Relaxed structures: Fm-3m Ag(110) on Pbam Bi2Al4O9(100)

4 cells of Ag(110) on 1 of Bi2Al4O9(100), with [1-10] along [001]; the film is strained by −0.8% and −1.7% in the plane and +1.2% along its normal. The learned potential PET-MAD placed the film on the substrate, for up to three pairs of terminations. DFT then relaxed up to 6 Å on each side of the interface, with the rest of the substrate held and the rest of the film rigid, and the same atoms of each slab alone.

The strained slab of Fm-3m Ag(110) alone (Ag32), relaxed in r2SCAN+rVV10:
32
Lattice="5.6766 0 0 0 8.1016 0 0 0 24" pbc="T T F"
Ag 0.074 0.374 6.965
Ag 2.91 0.375 6.964
Ag 0.071 4.417 6.962
Ag 2.91 4.419 6.963
Ag 1.494 2.397 8.324
Ag 4.331 2.396 8.325
Ag 1.492 6.444 8.317
Ag 4.331 6.447 8.316
Ag 0.074 0.369 9.831
Ag 2.912 0.366 9.831
Ag 0.074 4.421 9.831
Ag 2.913 4.424 9.831
Ag 1.492 2.395 11.27
Ag 4.33 2.395 11.271
Ag 1.491 6.445 11.271
Ag 4.331 6.445 11.27
Ag 0.071 0.369 12.737
Ag 2.909 0.369 12.737
Ag 0.071 4.419 12.737
Ag 2.909 4.419 12.737
Ag 1.493 2.393 14.182
Ag 4.332 2.393 14.182
Ag 1.493 6.444 14.182
Ag 4.332 6.444 14.182
Ag 0.071 0.368 15.685
Ag 2.91 0.368 15.685
Ag 0.071 4.419 15.685
Ag 2.91 4.419 15.685
Ag 1.488 2.393 17.038
Ag 4.327 2.393 17.038
Ag 1.488 6.444 17.038
Ag 4.327 6.444 17.038
